Relaxed structures: Fm-3m Pt(100) on P63/mmc Tc(10-10)

3 cells of Pt(100) on 2 of Tc(10-10), with [011] along [1-210]; the film is strained by +4.9% and −1.8% in the plane and −2.7% along its normal. The learned potential PET-MAD placed the film on the substrate, for up to three pairs of terminations. DFT then relaxed up to 6 Å on each side of the interface, with the rest of the substrate held and the rest of the film rigid, and the same atoms of each slab alone.

The interface (Pt18Tc20), relaxed in r2SCAN+rVV10:
38
Lattice="2.7333 0 0 0 8.753 0 0 0 34.56" pbc="T T F"
Tc 2.731 3.28 6.501
Tc 2.731 7.656 6.501
Tc 1.371 1.089 7.175
Tc 1.371 5.466 7.175
Tc 1.365 3.28 8.722
Tc 1.365 7.657 8.722
Tc 2.732 1.091 9.52
Tc 2.732 5.467 9.52
Tc 0 3.282 11.134
Tc 0 7.659 11.134
Tc 1.367 1.088 11.911
Tc 1.367 5.474 11.91
Tc 1.367 3.281 13.439
Tc 1.368 7.658 13.557
Tc 0 1.039 14.293
Tc 0 5.524 14.293
Tc 0 3.281 15.67
Tc 0 7.658 15.931
Tc 1.367 1.248 16.608
Tc 1.367 5.313 16.607
Pt 0.001 3.28 18.259
Pt 0.001 0.231 18.586
Pt 0.001 6.326 18.587
Pt 1.367 1.868 20.354
Pt 1.367 4.689 20.355
Pt 1.367 7.655 20.598
Pt 0 3.278 22.316
Pt 0 0.425 22.371
Pt 0 6.133 22.371
Pt 1.367 1.82 24.238
Pt 1.367 4.737 24.238
Pt 1.367 7.655 24.238
Pt 0.002 0.361 26.146
Pt 0.002 3.279 26.146
Pt 0.002 6.196 26.146
Pt 1.37 1.822 28.008
Pt 1.37 4.739 28.008
Pt 1.37 7.657 28.008

The strained slab of Fm-3m Pt(100) alone (Pt18), relaxed in r2SCAN+rVV10:
18
Lattice="2.7333 0 0 0 8.753 0 0 0 23.04" pbc="T T F"
Pt 0.003 0.355 6.81
Pt 0.003 3.277 6.81
Pt 0.003 6.193 6.81
Pt 1.37 1.816 8.677
Pt 1.37 4.734 8.68
Pt 1.37 7.651 8.68
Pt 0.002 0.358 10.575
Pt 0.002 3.274 10.575
Pt 0.002 6.192 10.576
Pt 1.368 1.815 12.472
Pt 1.368 4.733 12.472
Pt 1.368 7.651 12.472
Pt 0.003 0.357 14.38
Pt 0.003 3.275 14.38
Pt 0.003 6.192 14.38
Pt 1.371 1.818 16.242
Pt 1.371 4.735 16.242
Pt 1.371 7.653 16.242
